Relaxed structures: In0.1875Al0.625Ga0.1875N/Al0.625Ga0.375N on Al0.625Ga0.375N(10−10)

Each layer is strained to the substrate's lattice, and an alloy is one quasirandom cell.

Bulk In0.1875Al0.625Ga0.1875N, strained in its (10-10) plane (10 Al, 3 Ga, 3 In and 16 N atoms), relaxed in r2SCAN+rVV10:
32
Lattice="10.098 0 0 0 6.264 0 0 -3.132 5.6227" pbc="T T T"
N 0.786 4.578 0.85
Ga 3.83 1.576 0.906
N 5.77 1.567 0.894
Al 8.75 1.587 0.95
N 0.524 1.722 0.911
Al 3.81 4.682 0.906
N 5.728 4.685 0.902
In 8.79 4.664 0.906
N 3.326 -0.033 1.757
In 1.232 0.037 1.909
Al 6.311 0.005 1.864
N 8.089 3.011 1.948
Al 1.292 3.131 1.871
Al 6.24 3.119 1.894
N 3.204 3.154 1.915
N 8.195 0.109 1.954
N 5.913 -0.02 3.73
N 0.676 3.101 3.691
N 5.658 3.141 3.74
Ga 8.816 3.127 3.721
In 3.818 -0.019 3.763
Al 8.742 0.011 3.758
Al 3.76 3.127 3.761
N 0.544 0.053 3.886
N 8.131 1.564 4.564
Ga 1.172 -1.564 4.725
Al 6.343 -1.591 4.685
N 8.225 -1.555 4.728
Al 1.261 1.584 4.695
Al 6.287 1.582 4.664
N 3.104 -1.7 4.752
N 3.142 1.678 4.767

A superlattice of the two layers (40 Al, 18 Ga, 6 In and 64 N atoms), relaxed in r2SCAN:
128
Lattice="10.098 0 0 0 6.264 0 0 0 22.0897" pbc="T T T"
N 0.79 4.549 0.838
Ga 3.822 1.603 0.909
N 0.57 1.728 0.857
Al 3.819 4.656 0.923
In 8.795 4.664 0.909
N 5.756 1.57 1.001
Al 8.795 1.592 0.97
N 5.737 4.686 1.005
N 3.32 6.232 1.724
In 1.228 0.028 1.881
Al 6.333 0.009 1.917
Al 1.304 3.12 1.877
N 8.222 0.113 1.968
N 8.114 3.01 1.963
Al 6.26 3.118 1.957
N 3.208 3.157 1.952
N 0.688 3.093 3.699
Ga 8.833 3.124 3.744
In 3.82 6.25 3.742
Al 8.767 0.011 3.779
Al 3.775 3.127 3.785
N 5.676 3.139 3.784
N 5.919 6.246 3.767
N 0.569 0.05 3.88
N 8.149 1.56 4.592
Al 1.275 1.581 4.707
Al 6.302 1.58 4.695
Ga 1.191 4.693 4.729
Al 6.354 4.675 4.711
N 8.239 4.709 4.744
N 3.156 1.674 4.781
N 3.123 4.573 4.758
N 0.792 1.45 6.487
Al 3.821 1.553 6.545
N 5.744 1.555 6.547
Ga 3.836 4.706 6.541
N 5.778 4.697 6.53
N 0.543 4.842 6.542
In 8.796 1.533 6.568
Al 8.77 4.715 6.585
N 3.334 3.099 7.406
N 3.21 0.024 7.537
Al 6.324 3.143 7.499
Al 6.25 6.244 7.52
Al 1.3 6.259 7.496
In 1.238 3.166 7.573
N 8.211 3.255 7.61
N 8.099 6.125 7.591
N 0.67 6.229 9.307
N 5.668 6.256 9.349
In 3.822 3.137 9.422
N 5.923 3.131 9.351
Al 8.752 3.154 9.423
Ga 8.817 6.236 9.367
Al 3.764 6.259 9.375
N 0.554 3.169 9.571
Al 6.317 1.537 10.278
N 8.199 1.568 10.286
Al 6.317 4.72 10.288
N 8.187 4.691 10.337
N 3.15 1.424 10.389
Ga 1.217 1.529 10.357
Al 1.214 4.739 10.357
N 3.09 4.838 10.38
Al 3.768 1.54 12.144
N 5.679 1.563 12.083
Ga 8.802 1.562 12.138
Al 3.751 4.727 12.132
N 5.662 4.701 12.082
N 0.65 1.553 12.211
N 0.674 4.72 12.163
Ga 8.817 4.703 12.153
N 3.145 0.002 13.031
Al 1.247 3.14 13.042
N 3.146 3.133 12.968
Al 6.268 3.135 12.986
Al 6.268 6.261 12.997
N 8.154 0 13.083
N 8.159 3.133 13.076
Al 1.252 6.263 13.076
Al 8.828 0 14.837
N 0.64 3.137 14.842
Ga 3.743 3.135 14.835
N 5.684 3.134 14.778
Al 8.832 3.134 14.832
N 5.689 6.262 14.787
N 0.632 6.263 14.859
Ga 3.751 6.263 14.864
Al 1.224 1.568 15.749
Ga 6.302 1.569 15.738
N 8.256 1.569 15.699
Ga 6.303 4.696 15.744
N 8.257 4.697 15.714
N 3.114 1.571 15.79
Al 1.221 4.7 15.757
N 3.114 4.695 15.796
Ga 8.831 1.566 17.545
N 0.685 1.564 17.56
Al 3.751 1.566 17.559
N 5.654 1.565 17.586
N 0.679 4.704 17.568
Al 3.755 4.7 17.564
N 5.661 4.7 17.598
Ga 8.823 4.7 17.574
N 3.145 0 18.433
Al 1.253 3.133 18.444
N 3.145 3.133 18.414
Al 1.253 0.003 18.469
Al 6.275 0.007 18.467
N 8.17 0.02 18.491
Al 6.276 3.126 18.459
N 8.165 3.115 18.482
N 0.639 3.139 20.223
N 5.694 3.111 20.25
Al 8.836 3.117 20.236
N 0.65 -0.001 20.28
Ga 3.751 0.008 20.29
N 5.69 0.019 20.26
Al 8.839 0.018 20.251
Ga 3.759 3.122 20.253
N 8.208 4.698 20.992
Al 1.276 4.673 21.145
Al 1.194 1.599 21.174
N 3.089 1.583 21.205
Ga 6.339 1.568 21.224
N 8.295 1.569 21.215
N 3.17 4.678 21.232
Ga 6.282 4.694 21.187
